Relaxed surfaces of WTa7Si16 (I4/mmm)

Miller indices refer to the conventional cell with roughly a = 6.6 Å, c = 16.3 Å. A slab's termination, or an adsorbate's site, needn't be the most stable one. Unless it was free, the lattice is the bulk crystal's, which may come from another functional.

A (101) slab (32 Si, 14 Ta and 2 W atoms), relaxed in RPBE with the first 32 atoms held:
48
Lattice="6.5858 0 0 -3.2929 8.8321 0 0 0 26.1094" pbc="T T F"
Si 1.665 3.088 6.395
Si 4.921 3.088 6.395
Si 0 7.493 6.422
Si 3.293 7.514 6.396
Ta 0 1.179 7.242
Ta 3.293 1.168 7.267
Ta -1.65 5.594 7.254
Ta 1.65 5.594 7.254
Si 0 3.748 8.195
Si 3.293 3.751 8.213
Si -1.671 8.173 8.235
Si 1.671 8.173 8.235
Si 1.631 1.877 9.284
Si 4.955 1.877 9.284
Si 0 6.318 9.278
Si 3.293 6.317 9.278
W 0 0 10.288
Ta 3.293 0 10.288
Ta -1.646 4.416 10.288
Ta 1.646 4.416 10.288
Si 0 2.515 11.298
Si 3.293 2.514 11.298
Si -1.662 6.956 11.292
Si 1.662 6.956 11.292
Si 1.631 0.661 12.311
Si 4.955 0.661 12.311
Si 0 5.083 12.33
Si 3.293 5.09 12.333
Ta 1.646 3.188 13.343
Ta 4.939 3.188 13.343
Ta 0 7.604 13.343
Ta 3.293 7.604 13.343
Si 0 1.288 14.362
Si 3.293 1.295 14.372
Si -1.653 5.712 14.37
Si 1.653 5.712 14.37
Si 3.293 3.848 15.412
Si 0 3.857 15.446
Si -1.651 8.25 15.423
Si 1.651 8.25 15.423
W 3.293 6.406 16.266
Ta 1.643 2.008 16.387
Ta 4.943 2.008 16.387
Ta 0 6.434 16.408
Si 0 0.017 17.217
Si -1.683 4.57 17.229
Si 1.683 4.57 17.229
Si 3.293 0.113 17.253

A (101) slab with H added as an adsorbate (1 H, 32 Si, 14 Ta and 2 W atoms), relaxed in RPBE with the first 32 atoms held:
49
Lattice="6.5858 0 0 -3.2929 8.8321 0 0 0 26.1094" pbc="T T F"
Si 1.665 3.088 6.395
Si 4.921 3.088 6.395
Si 0 7.493 6.422
Si 3.293 7.514 6.396
Ta 0 1.179 7.242
Ta 3.293 1.168 7.267
Ta -1.65 5.594 7.254
Ta 1.65 5.594 7.254
Si 0 3.748 8.195
Si 3.293 3.751 8.213
Si -1.671 8.173 8.235
Si 1.671 8.173 8.235
Si 1.631 1.877 9.284
Si 4.955 1.877 9.284
Si 0 6.318 9.278
Si 3.293 6.317 9.278
W 0 0 10.288
Ta 3.293 0 10.288
Ta -1.646 4.416 10.288
Ta 1.646 4.416 10.288
Si 0 2.515 11.298
Si 3.293 2.514 11.298
Si -1.662 6.956 11.292
Si 1.662 6.956 11.292
Si 1.631 0.661 12.311
Si 4.955 0.661 12.311
Si 0 5.083 12.33
Si 3.293 5.09 12.333
Ta 1.646 3.188 13.343
Ta 4.939 3.188 13.343
Ta 0 7.604 13.343
Ta 3.293 7.604 13.343
Si 0 1.293 14.377
Si 3.293 1.303 14.375
Si -1.66 5.706 14.361
Si 1.66 5.706 14.361
Si 0 3.904 15.346
Si 3.293 3.795 15.437
Si -1.656 8.245 15.431
Si 1.656 8.245 15.431
W 3.293 6.368 16.263
Ta 0 6.416 16.379
Ta 1.56 2 16.453
Ta 5.026 2 16.453
Si 3.293 0.125 17.249
Si -1.708 4.582 17.245
Si 1.708 4.582 17.245
Si 3.293 8.709 17.283
H 0 2.564 17.459

A (101) slab with H added as an adsorbate (1 H, 32 Si, 14 Ta and 2 W atoms), relaxed in RPBE with the first 32 atoms held:
49
Lattice="6.5858 0 0 -3.2929 8.8321 0 0 0 26.1094" pbc="T T F"
Si 0 0.021 6.394
Si 3.293 0.116 6.361
Si -1.684 4.57 6.381
Si 1.684 4.57 6.381
Ta 1.642 2.008 7.227
Ta 4.943 2.008 7.227
Ta 0 6.435 7.202
W 3.293 6.408 7.338
Si 3.293 3.847 8.198
Si 0 3.859 8.164
Si -1.651 8.251 8.186
Si 1.651 8.251 8.186
Si -1.662 5.716 9.233
Si 1.662 5.716 9.233
Si 0 1.287 9.256
Si 3.293 1.294 9.253
Ta 1.646 3.188 10.266
Ta 4.939 3.188 10.266
Ta 0 7.604 10.266
Ta 3.293 7.604 10.266
Si 1.631 0.661 11.298
Si 4.955 0.661 11.298
Si 0 5.083 11.279
Si 3.293 5.09 11.276
Si 0 2.515 12.311
Si 3.293 2.514 12.311
Si -1.662 6.956 12.318
Si 1.662 6.956 12.318
W 0 0 13.321
Ta 3.293 0 13.321
Ta -1.646 4.416 13.321
Ta 1.646 4.416 13.321
Si 1.628 1.873 14.337
Si 4.962 1.869 14.319
Si -0.002 6.318 14.332
Si 3.295 6.319 14.331
Si 0.002 3.743 15.421
Si 3.29 3.743 15.404
Si 1.672 8.137 15.373
Si -1.674 8.181 15.377
Ta 3.331 1.164 16.341
Ta -1.652 5.588 16.347
Ta 1.651 5.591 16.343
Ta -0.038 1.172 16.373
Si 1.658 3.023 17.155
Si -0.037 7.482 17.21
Si 3.337 7.509 17.25
Si 4.925 3.09 17.253
H 1.664 4.39 18.033

A (101) slab with H added as an adsorbate (1 H, 32 Si, 14 Ta and 2 W atoms), relaxed in RPBE with the first 32 atoms held:
49
Lattice="6.5858 0 0 -3.2929 8.8321 0 0 0 26.1094" pbc="T T F"
Si 0 0.021 6.394
Si 3.293 0.116 6.361
Si -1.684 4.57 6.381
Si 1.684 4.57 6.381
Ta 1.642 2.008 7.227
Ta 4.943 2.008 7.227
Ta 0 6.435 7.202
W 3.293 6.408 7.338
Si 3.293 3.847 8.198
Si 0 3.859 8.164
Si -1.651 8.251 8.186
Si 1.651 8.251 8.186
Si -1.662 5.716 9.233
Si 1.662 5.716 9.233
Si 0 1.287 9.256
Si 3.293 1.294 9.253
Ta 1.646 3.188 10.266
Ta 4.939 3.188 10.266
Ta 0 7.604 10.266
Ta 3.293 7.604 10.266
Si 1.631 0.661 11.298
Si 4.955 0.661 11.298
Si 0 5.083 11.279
Si 3.293 5.09 11.276
Si 0 2.515 12.311
Si 3.293 2.514 12.311
Si -1.662 6.956 12.318
Si 1.662 6.956 12.318
W 0 0 13.321
Ta 3.293 0 13.321
Ta -1.646 4.416 13.321
Ta 1.646 4.416 13.321
Si 1.626 1.882 14.342
Si 4.96 1.874 14.34
Si 0.01 6.323 14.331
Si 3.284 6.322 14.336
Si -1.673 8.195 15.308
Si 0.021 3.756 15.435
Si 3.273 3.759 15.417
Si 1.67 8.182 15.364
Ta -1.646 5.606 16.322
Ta 0.01 1.185 16.385
Ta 3.284 1.173 16.353
Ta 1.647 5.644 16.396
Si 4.92 3.097 17.219
Si -0.141 7.509 17.247
Si 1.666 3.122 17.267
Si 3.451 7.527 17.274
H 1.646 6.957 17.805

A (101) slab with N added as an adsorbate (1 N, 32 Si, 14 Ta and 2 W atoms), relaxed in RPBE with the first 32 atoms held:
49
Lattice="6.5858 0 0 -3.2929 8.8321 0 0 0 26.1094" pbc="T T F"
Si 0 0.021 6.394
Si 3.293 0.116 6.361
Si -1.684 4.57 6.381
Si 1.684 4.57 6.381
Ta 1.642 2.008 7.227
Ta 4.943 2.008 7.227
Ta 0 6.435 7.202
W 3.293 6.408 7.338
Si 3.293 3.847 8.198
Si 0 3.859 8.164
Si -1.651 8.251 8.186
Si 1.651 8.251 8.186
Si -1.662 5.716 9.233
Si 1.662 5.716 9.233
Si 0 1.287 9.256
Si 3.293 1.294 9.253
Ta 1.646 3.188 10.266
Ta 4.939 3.188 10.266
Ta 0 7.604 10.266
Ta 3.293 7.604 10.266
Si 1.631 0.661 11.298
Si 4.955 0.661 11.298
Si 0 5.083 11.279
Si 3.293 5.09 11.276
Si 0 2.515 12.311
Si 3.293 2.514 12.311
Si -1.662 6.956 12.318
Si 1.662 6.956 12.318
W 0 0 13.321
Ta 3.293 0 13.321
Ta -1.646 4.416 13.321
Ta 1.646 4.416 13.321
Si 1.62 1.855 14.311
Si 4.953 1.888 14.341
Si -0.003 6.322 14.331
Si 3.302 6.319 14.341
Si 3.32 3.787 15.335
Si -1.675 8.14 15.342
Si -0.022 3.776 15.369
Si 1.665 8.171 15.372
Ta 1.653 5.625 16.337
Ta 0.09 1.23 16.438
Ta 3.21 1.194 16.376
Ta -1.633 5.628 16.368
Si 0.083 7.494 17.226
Si 3.216 7.511 17.235
Si 4.841 3.086 17.327
N 1.591 1.881 17.575
Si 2.423 3.432 17.674

A (101) slab with N added as an adsorbate (1 N, 32 Si, 14 Ta and 2 W atoms), relaxed in RPBE with the first 32 atoms held:
49
Lattice="6.5858 0 0 -3.2929 8.8321 0 0 0 26.1094" pbc="T T F"
Si 1.665 3.088 6.395
Si 4.921 3.088 6.395
Si 0 7.493 6.422
Si 3.293 7.514 6.396
Ta 0 1.179 7.242
Ta 3.293 1.168 7.267
Ta -1.65 5.594 7.254
Ta 1.65 5.594 7.254
Si 0 3.748 8.195
Si 3.293 3.751 8.213
Si -1.671 8.173 8.235
Si 1.671 8.173 8.235
Si 1.631 1.877 9.284
Si 4.955 1.877 9.284
Si 0 6.318 9.278
Si 3.293 6.317 9.278
W 0 0 10.288
Ta 3.293 0 10.288
Ta -1.646 4.416 10.288
Ta 1.646 4.416 10.288
Si 0 2.515 11.298
Si 3.293 2.514 11.298
Si -1.662 6.956 11.292
Si 1.662 6.956 11.292
Si 1.631 0.661 12.311
Si 4.955 0.661 12.311
Si 0 5.083 12.33
Si 3.293 5.09 12.333
Ta 1.646 3.188 13.343
Ta 4.939 3.188 13.343
Ta 0 7.604 13.343
Ta 3.293 7.604 13.343
Si 0 1.268 14.374
Si 3.286 1.313 14.361
Si -1.653 5.707 14.369
Si 1.66 5.707 14.378
Si 3.289 3.871 15.384
Si -1.678 8.228 15.399
Si 1.673 8.214 15.37
Si 0.001 3.865 15.452
W 3.308 6.383 16.287
Ta 4.867 1.987 16.428
Ta 0.003 6.398 16.38
Ta 1.744 1.954 16.478
Si -1.652 4.58 17.246
Si 1.658 4.575 17.241
Si 6.508 0.017 17.343
N 3.246 1.301 17.62
Si 0.779 8.584 17.721

A (101) slab (32 Si, 14 Ta and 2 W atoms), relaxed in RPBE with the first 32 atoms held:
48
Lattice="6.5858 0 0 -3.2929 8.8321 0 0 0 26.1094" pbc="T T F"
Si 0 0.021 6.394
Si 3.293 0.116 6.361
Si -1.684 4.57 6.381
Si 1.684 4.57 6.381
Ta 1.642 2.008 7.227
Ta 4.943 2.008 7.227
Ta 0 6.435 7.202
W 3.293 6.408 7.338
Si 3.293 3.847 8.198
Si 0 3.859 8.164
Si -1.651 8.251 8.186
Si 1.651 8.251 8.186
Si -1.662 5.716 9.233
Si 1.662 5.716 9.233
Si 0 1.287 9.256
Si 3.293 1.294 9.253
Ta 1.646 3.188 10.266
Ta 4.939 3.188 10.266
Ta 0 7.604 10.266
Ta 3.293 7.604 10.266
Si 1.631 0.661 11.298
Si 4.955 0.661 11.298
Si 0 5.083 11.279
Si 3.293 5.09 11.276
Si 0 2.515 12.311
Si 3.293 2.514 12.311
Si -1.662 6.956 12.318
Si 1.662 6.956 12.318
W 0 0 13.321
Ta 3.293 0 13.321
Ta -1.646 4.416 13.321
Ta 1.646 4.416 13.321
Si 1.625 1.877 14.331
Si 4.962 1.877 14.331
Si 0.001 6.32 14.335
Si 3.294 6.321 14.334
Si 3.295 3.75 15.398
Si 0.002 3.75 15.42
Si -1.674 8.173 15.378
Si 1.671 8.175 15.378
Ta 3.292 1.171 16.339
Ta 0.001 1.182 16.371
Ta -1.652 5.596 16.356
Ta 1.654 5.597 16.354
Si 1.666 3.094 17.227
Si 4.92 3.093 17.223
Si 0 7.494 17.192
Si 3.289 7.518 17.225

A (101) slab (32 Si, 14 Ta and 2 W atoms), relaxed in r2SCAN with the first 16 atoms held:
48
Lattice="6.522 0 0 -3.261 8.7321 0 0 0 25.9988" pbc="T T F"
Ta 1.63 0.713 11.476
Ta 4.891 0.713 11.476
Ta 0 5.079 11.476
Ta 3.261 5.079 11.476
Si 1.646 3.211 12.499
Si 4.876 3.211 12.499
Si 0 7.572 12.479
Si 3.261 7.564 12.476
Si 0 1.376 13.5
Si 3.261 1.375 13.5
Si -1.646 5.716 13.507
Si 1.646 5.716 13.507
Ta 0 3.861 14.501
W 3.261 3.861 14.501
Ta -1.63 8.227 14.501
Ta 1.63 8.227 14.501
Si 0 3.746 7.622
Si -1.655 8.079 7.645
Si 1.655 8.079 7.645
Si 3.261 3.845 7.663
Ta 0 6.234 8.434
Ta 1.636 1.881 8.461
Ta 4.886 1.881 8.461
W 3.261 6.268 8.583
Si 0 0.066 9.427
Si 3.261 0.057 9.403
Si -1.634 4.446 9.423
Si 1.634 4.446 9.423
Si 0 2.586 10.456
Si 3.261 2.592 10.468
Si -1.639 6.95 10.459
Si 1.639 6.95 10.459
Si 1.65 2.005 15.496
Si 4.872 2.005 15.496
Si 0 6.344 15.501
Si 3.261 6.344 15.498
Si -1.655 4.507 16.529
Si 1.655 4.507 16.529
Si 0 0.149 16.55
Si 3.261 0.15 16.566
Ta 0 2.704 17.492
Ta 3.261 2.696 17.523
Ta -1.635 7.061 17.506
Ta 1.635 7.061 17.506
Si 1.616 0.81 18.336
Si 4.905 0.81 18.336
Si 0 5.186 18.307
Si 3.261 5.168 18.338

A (110) slab (48 Si, 21 Ta and 3 W atoms), relaxed in r2SCAN with the first 24 atoms held:
72
Lattice="9.2234 0 0 -4.6117 8.1004 0 0 0 26.4517" pbc="T T F"
W 0 0 12.062
Ta 4.612 0 12.062
Si 2.283 1.35 12.062
Si 6.94 1.35 12.062
Si 0 2.68 12.062
Si 4.612 2.688 12.062
Ta -2.306 4.05 12.062
Ta 2.306 4.05 12.062
Si 0 5.413 12.062
Si 4.612 5.421 12.062
Si -2.328 6.75 12.062
Si 2.328 6.75 12.062
Si 0 1.35 14.345
Si 4.612 6.75 14.345
Ta 2.306 0 14.368
Ta 6.918 0 14.368
Si 4.612 1.35 14.39
Si 2.306 2.679 14.368
Si 6.918 2.679 14.368
Ta 0 4.05 14.368
Ta 4.612 4.05 14.368
Si -2.306 5.421 14.368
Si 2.306 5.421 14.368
Si 0 6.75 14.39
Si 2.384 1.283 7.406
Si 6.839 1.283 7.406
Si 4.612 2.67 7.437
Si 0 5.431 7.437
Si -2.227 6.818 7.406
Si 2.227 6.818 7.406
Ta 0 0 7.518
Si 0 2.7 7.516
Ta -2.306 4.05 7.455
Ta 2.306 4.05 7.455
Si 4.612 5.4 7.516
W 4.612 0 7.676
Ta 2.299 0 9.738
Ta 6.924 0 9.738
Si 2.308 2.704 9.732
Si 6.916 2.704 9.732
Si -2.304 5.397 9.732
Si 2.304 5.397 9.732
Si 0 1.342 9.771
Si 4.612 1.353 9.776
Ta 4.612 4.048 9.756
Ta 0 4.053 9.756
Si 0 6.747 9.776
Si 4.612 6.758 9.771
W 4.612 0 16.626
Ta 0 0 16.714
Si 2.327 1.335 16.69
Si 6.896 1.335 16.69
Si 0 2.736 16.674
Si 4.612 2.674 16.651
Ta -2.306 4.05 16.685
Ta 2.306 4.05 16.685
Si 0 5.427 16.651
Si 4.612 5.364 16.674
Si -2.284 6.765 16.69
Si 2.284 6.765 16.69
Ta 2.158 0 18.949
Ta 7.066 0 18.949
Si 4.612 1.183 18.908
Ta 4.612 3.892 18.91
Ta 0 4.208 18.91
Si 0 6.917 18.908
Si 0 1.543 18.969
Si 2.184 2.776 19.019
Si 7.039 2.776 19.019
Si -2.428 5.324 19.019
Si 2.428 5.324 19.019
Si 4.612 6.558 18.969

A (103) slab (48 Si, 21 Ta and 3 W atoms), relaxed in r2SCAN with the first 24 atoms held:
72
Lattice="6.522 0 0 -3.261 12.7013 0 0 0 25.3309" pbc="T T F"
Ta 1.63 1.327 11.626
Ta 4.891 1.327 11.626
Si 0 3.452 11.635
Si 3.261 3.457 11.642
Si 1.646 5.573 11.615
Si 4.876 5.573 11.615
Ta 0 7.678 11.626
W 3.261 7.678 11.626
Si -1.646 9.783 11.636
Si 1.646 9.783 11.636
Si 0 11.904 11.616
Si 3.261 11.898 11.609
Si 0 0.946 13.721
Si 3.261 0.945 13.721
Si 1.646 3.037 13.715
Si 4.876 3.037 13.715
Ta 0 5.166 13.705
Ta 3.261 5.166 13.705
Si -1.646 7.295 13.695
Si 1.646 7.295 13.695
Si 0 9.387 13.689
Si 3.261 9.387 13.689
Ta -1.63 11.517 13.705
Ta 1.63 11.517 13.705
Ta 3.262 0 7.506
Si 0.001 4.327 7.517
Si 3.262 4.329 7.506
Ta -1.638 6.381 7.518
Ta 1.639 6.381 7.517
Si 3.262 8.455 7.547
Si -1.694 10.688 7.499
Si 1.694 10.687 7.5
W -0.001 0.039 7.628
Si 1.603 2.027 7.555
Si 4.919 2.027 7.555
Si 0 8.412 7.574
Si 0 1.707 9.545
Si 3.262 1.699 9.511
Ta 1.635 3.842 9.508
Ta 4.888 3.842 9.507
Si -1.655 8.066 9.541
Si 1.656 8.066 9.54
Ta 0 10.2 9.504
Ta 3.261 10.193 9.531
Si 0 5.99 9.557
Si 3.261 5.988 9.56
Si -1.637 12.332 9.553
Si 1.636 12.332 9.554
Si 1.662 0.522 15.781
Si 4.86 0.522 15.781
Ta 0 2.632 15.842
W 3.261 2.646 15.782
Si 1.657 4.758 15.799
Si 4.864 4.758 15.799
Si 0 6.85 15.787
Si 3.261 6.853 15.775
Ta -1.634 8.997 15.816
Ta 1.633 8.997 15.816
Si 0 11.129 15.82
Si 3.26 11.146 15.813
Si 0 4.415 17.725
Ta 3.261 0.11 17.838
Ta -0.001 0.176 17.793
Si 1.716 2.237 17.812
Si 4.805 2.238 17.811
Si 3.261 4.349 17.797
Ta -1.645 6.461 17.815
Ta 1.643 6.461 17.815
Si -0.001 8.532 17.819
Si 3.26 8.556 17.831
Si -1.66 10.769 17.786
Si 1.661 10.77 17.785

A (001) slab (32 Si, 14 Ta and 2 W atoms), relaxed in r2SCAN with the first 16 atoms held:
48
Lattice="6.522 0 0 0 6.522 0 0 0 29.7718" pbc="T T F"
Ta 1.63 1.63 12.85
Ta 4.891 1.63 12.85
Ta 1.63 4.891 12.85
Ta 4.891 4.891 12.85
Si 0 0 14.213
Si 3.261 0 14.221
Si 0 3.261 14.221
Si 3.261 3.261 14.221
Si 1.646 1.646 15.55
Si 4.876 1.646 15.55
Si 1.646 4.876 15.55
Si 4.876 4.876 15.55
Ta 0 0 16.901
Ta 3.261 0 16.901
Ta 0 3.261 16.901
W 3.261 3.261 16.901
Si 1.542 1.542 7.674
Si 4.98 1.542 7.674
Si 1.542 4.98 7.674
Si 4.98 4.98 7.674
Ta 3.261 0 8.758
Ta 0 3.261 8.758
Ta 3.261 3.261 8.76
W 0 0 8.978
Si 1.635 1.635 10.19
Si 4.887 1.635 10.19
Si 1.635 4.887 10.19
Si 4.887 4.887 10.19
Si 0 0 11.527
Si 3.261 0 11.483
Si 0 3.261 11.483
Si 3.261 3.261 11.476
Si 1.646 1.646 18.242
Si 4.876 1.646 18.242
Si 1.646 4.876 18.242
Si 4.876 4.876 18.242
Si 3.261 0 19.544
Si 0 3.261 19.544
Si 3.261 3.261 19.544
Si 0 0 19.553
Ta 1.63 1.63 20.932
Ta 4.892 1.63 20.932
Ta 1.63 4.892 20.932
Ta 4.892 4.892 20.932
Si 0 0 22.068
Si 3.261 0 22.056
Si 0 3.261 22.056
Si 3.261 3.261 22.062

A (102) slab (80 Si, 35 Ta and 5 W atoms), relaxed in r2SCAN with the first 48 atoms held:
120
Lattice="6.522 0 0 0 20.7993 0 0 0 27.1813" pbc="T T F"
Si 1.615 16.748 11.24
Si 4.907 16.748 11.24
Si 1.646 6.329 11.265
Si 4.876 6.329 11.265
Ta 0 4.264 11.676
W 3.261 4.264 11.676
Ta 0 14.664 11.676
Ta 3.261 14.664 11.676
Si 1.646 2.2 12.087
Si 4.876 2.2 12.087
Si 1.615 12.58 12.111
Si 4.907 12.58 12.111
Si 0 0.126 12.53
Si 3.261 0.132 12.535
Si 0 10.532 12.535
Si 3.261 10.532 12.535
Ta 1.63 8.442 12.946
Ta 4.891 8.442 12.946
Ta 1.63 18.841 12.946
Ta 4.891 18.841 12.946
Si 0 6.351 13.356
Si 3.261 6.352 13.356
Si 0 16.751 13.356
Si 3.261 16.758 13.361
Si 1.646 4.303 13.78
Si 4.876 4.303 13.78
Si 1.615 14.683 13.805
Si 4.907 14.683 13.805
Ta 0 2.219 14.216
Ta 3.261 2.219 14.216
W 0 12.619 14.216
Ta 3.261 12.619 14.216
Si 1.615 10.555 14.627
Si 4.907 10.555 14.627
Si 1.646 0.135 14.651
Si 4.876 0.135 14.651
Si 0 8.487 15.075
Si 3.261 8.48 15.07
Si 0 18.887 15.075
Si 3.261 18.886 15.075
Ta 1.63 6.397 15.486
Ta 4.891 6.397 15.486
Ta 1.63 16.796 15.486
Ta 4.891 16.796 15.486
Si 0 4.313 15.901
Si 3.261 4.306 15.896
Si 0 14.706 15.896
Si 3.261 14.706 15.896
Si 0 4.13 7.584
Si 3.261 4.144 7.574
Si 0 14.597 7.619
Si 3.261 14.555 7.56
Ta 1.627 2.106 7.933
Ta 4.895 2.106 7.933
Ta 1.628 12.527 7.93
Ta 4.894 12.527 7.93
Si 0 0.069 8.329
Si 3.261 0.101 8.33
Si 0 10.486 8.324
Si 3.261 10.496 8.322
Si 1.625 8.359 8.834
Si 4.897 8.359 8.834
Si 1.575 18.702 8.842
Si 4.947 18.702 8.842
Ta 0 6.27 9.135
Ta 3.261 6.29 9.11
Ta 3.261 16.694 9.105
W 0 16.669 9.214
Si 1.651 4.237 9.506
Si 4.871 4.237 9.506
Si 1.629 14.66 9.504
Si 4.893 14.66 9.504
Si 0 2.175 10.006
Si 3.261 2.184 10.003
Si 0 12.592 9.997
Si 3.261 12.583 9.99
Ta 1.632 0.072 10.381
Ta 4.889 0.072 10.381
Ta 1.628 10.49 10.383
Ta 4.894 10.49 10.383
Si 0 8.408 10.814
Si 3.261 8.405 10.81
Si 0 18.794 10.839
Si 3.261 18.787 10.804
Si 1.656 2.245 16.34
Si 4.866 2.245 16.34
Si 1.602 12.66 16.325
Si 4.92 12.66 16.325
W 3.261 0.184 16.748
Ta 0 0.183 16.793
Ta 0 10.587 16.756
Ta 3.261 10.585 16.791
Si 1.62 8.487 17.162
Si 4.902 8.487 17.162
Si 1.662 18.906 17.16
Si 4.86 18.906 17.16
Si 0 6.42 17.651
Si 3.261 6.437 17.679
Si 0 16.849 17.66
Si 3.261 16.833 17.698
Ta 1.64 4.38 18.039
Ta 4.882 4.38 18.039
Ta 1.621 14.796 18.04
Ta 4.901 14.796 18.04
Si 0 2.314 18.269
Si 3.261 2.276 18.35
Si 0 12.697 18.343
Si 3.261 12.748 18.277
Si 1.701 0.229 18.802
Si 4.821 0.229 18.802
Si 1.555 10.546 18.844
Si 4.967 10.546 18.844
W 0 8.504 19.124
Ta 3.261 8.581 19.236
Ta 0 19.014 19.203
Ta 3.261 18.966 19.245
Si 1.613 6.571 19.588
Si 4.909 6.571 19.588
Si 1.592 16.951 19.593
Si 4.93 16.951 19.593

A (105) slab (64 Si, 28 Ta and 4 W atoms), relaxed in r2SCAN with the first 40 atoms held:
96
Lattice="6.522 0 0 -3.261 18.2062 0 0 0 26.061" pbc="T T F"
Ta 1.63 0.342 10.854
Ta 4.891 0.342 10.854
Ta 0 9.445 10.854
Ta 3.261 9.445 10.854
Si 0 2.408 11.349
Si -1.646 11.52 11.331
Si 1.646 11.52 11.331
Si 3.261 2.412 11.357
Si 1.646 4.478 11.814
Si 4.876 4.478 11.814
Si 0 13.557 11.803
Si 3.261 13.558 11.803
Ta 0 6.524 12.305
W 3.261 6.524 12.305
Ta -1.63 15.628 12.305
Ta 1.63 15.628 12.305
Si 1.646 8.571 12.796
Si 4.876 8.571 12.796
Si 0 17.698 12.807
Si 3.261 17.698 12.807
Si 1.646 1.529 13.279
Si 4.876 1.529 13.279
Si 0 10.641 13.261
Si 3.261 10.637 13.254
Ta 0 3.604 13.756
Ta 3.261 3.604 13.756
Ta -1.63 12.707 13.756
Ta 1.63 12.707 13.756
Si 1.646 5.679 14.233
Si 4.876 5.679 14.233
Si 0 14.777 14.258
Si 3.261 14.774 14.251
Si 0 7.717 14.704
Si 3.261 7.717 14.705
Si -1.615 16.843 14.716
Si 1.615 16.843 14.716
Ta 0 0.684 15.207
W 3.261 0.684 15.207
Ta -1.63 9.787 15.207
Ta 1.63 9.787 15.207
Si 0 4.359 7.648
Si 3.261 4.353 7.633
Si -1.722 13.379 7.66
Si 1.723 13.379 7.659
Ta 1.638 6.253 8.026
Ta 4.883 6.253 8.026
Ta 0 15.252 8.02
Ta 3.261 15.352 8.017
Si 3.261 8.242 8.518
Si -1.59 17.282 8.527
Si 1.592 17.282 8.527
Si 0 8.188 8.552
Si -0.001 1.171 9.015
Si 3.261 1.161 9.014
Si -1.673 10.319 9.008
Si 1.673 10.319 9.008
Ta 0 12.365 9.343
Ta 1.631 3.269 9.371
Ta 4.89 3.268 9.371
W 3.262 12.402 9.465
Si 0 5.368 9.929
Si 3.261 5.369 9.929
Si -1.644 14.447 9.925
Si 1.645 14.447 9.925
Si 1.657 7.384 10.373
Si 4.864 7.383 10.374
Si 0 16.472 10.351
Si 3.261 16.486 10.355
Si 1.654 2.727 15.688
Si 4.868 2.727 15.688
Si 0 11.845 15.671
Si 3.261 11.856 15.712
Si 0 4.754 16.145
Si 3.261 4.756 16.135
Si -1.623 13.875 16.14
Si 1.622 13.875 16.14
Ta 1.63 6.853 16.69
Ta 4.891 6.853 16.69
Ta 3.261 15.95 16.72
Ta 0 15.982 16.704
Si 0 8.939 17.031
Si 3.261 8.941 17.037
Si -1.587 18.083 17.037
Si 1.587 18.083 17.038
Si 0 1.93 17.481
Si 3.261 1.88 17.522
Si -1.613 11.056 17.523
Si 1.613 11.057 17.522
W 0 12.979 17.929
Ta 1.64 3.86 18.039
Ta 4.883 3.86 18.039
Ta 3.262 13.008 18.055
Si 0 5.756 18.432
Si 3.261 5.762 18.426
Si -1.561 14.844 18.455
Si 1.562 14.844 18.453

A (211) slab (64 Si, 28 Ta and 4 W atoms), relaxed in r2SCAN with the first 40 atoms held:
96
Lattice="9.3212 0 0 2.4761 12.8773 0 0 0 25.9316" pbc="T T F"
Ta 3.52 2.697 10.806
Ta 8.18 2.697 10.806
Ta 4.758 9.135 10.806
Ta 9.418 9.135 10.806
Si 1.187 3.934 11.281
Si 5.866 3.952 11.263
Si 2.433 10.401 11.291
Si 7.094 10.377 11.282
Si 8.213 5.199 11.742
Si 3.57 5.201 11.766
Si 4.779 11.648 11.77
Si 9.469 11.64 11.766
W 0 0 12.241
Ta 4.661 0 12.241
Ta 1.238 6.439 12.241
Ta 5.899 6.439 12.241
Si 2.329 1.238 12.716
Si 7.018 1.229 12.713
Si 3.584 7.678 12.741
Si 8.227 7.676 12.716
Si 4.704 2.5 13.2
Si 9.365 2.477 13.191
Si 5.931 8.925 13.219
Si 10.61 8.943 13.202
Ta 2.379 3.742 13.676
Ta 7.039 3.742 13.676
Ta 3.617 10.181 13.676
Ta 8.278 10.181 13.676
Si 10.624 11.436 14.134
Si 4.714 5.007 14.162
Si 9.375 4.984 14.153
Si 5.945 11.418 14.151
Si 2.429 6.246 14.637
Si 7.061 6.255 14.64
Si 3.649 12.683 14.612
Si 8.328 12.685 14.637
Ta 3.52 1.045 15.112
Ta 8.18 1.045 15.112
W 4.758 7.484 15.112
Ta 9.418 7.484 15.112
Si 2.38 0.554 7.517
Si 3.624 6.931 7.545
Si 7.092 0.396 7.6
Si 8.264 6.804 7.653
Ta 4.699 1.562 8.022
Ta 9.32 1.59 8.023
Ta 5.914 8.013 7.981
Ta 10.553 7.979 8.007
Si 2.407 2.838 8.457
Si 7.005 2.94 8.491
Si 3.616 9.288 8.464
Si 8.261 9.303 8.476
Si 5.883 10.515 8.841
Si 10.541 10.52 8.825
Si 4.692 4.101 8.857
Si 9.262 4.119 8.856
Ta 2.37 5.406 9.333
Ta 3.604 11.863 9.327
W 7.045 5.428 9.43
Ta 8.272 11.871 9.363
Si 3.466 0.159 9.786
Si 8.147 0.173 9.844
Si 4.751 6.582 9.778
Si 9.379 6.596 9.84
Si 1.18 1.448 10.345
Si 5.854 1.474 10.348
Si 2.427 7.892 10.323
Si 7.077 7.9 10.322
Si 1.18 2.275 15.59
Si 5.843 2.271 15.561
Si 2.446 8.705 15.588
Si 7.078 8.708 15.564
Si 3.586 3.591 16.127
Si 8.259 3.573 16.092
Si 4.782 9.975 16.068
Si 9.464 10.016 16.121
Ta 5.926 4.717 16.583
Ta 1.255 4.762 16.579
Ta 2.481 11.202 16.579
Ta 7.141 11.196 16.562
Si 3.681 6.123 17.038
Si 8.292 6.117 17.078
Si 4.858 12.542 17.094
Si 9.508 12.585 17.073
Si 5.877 7.294 17.408
Si 4.699 0.857 17.472
Si 9.283 0.878 17.486
Si 10.489 7.335 17.489
W 7.022 2.216 17.775
Ta 2.357 2.207 17.899
Ta 3.585 8.626 17.924
Ta 8.195 8.652 17.888
Si 5.761 9.885 18.312
Si 4.728 3.085 18.442
Si 9.262 3.146 18.399
Si 10.513 9.662 18.387
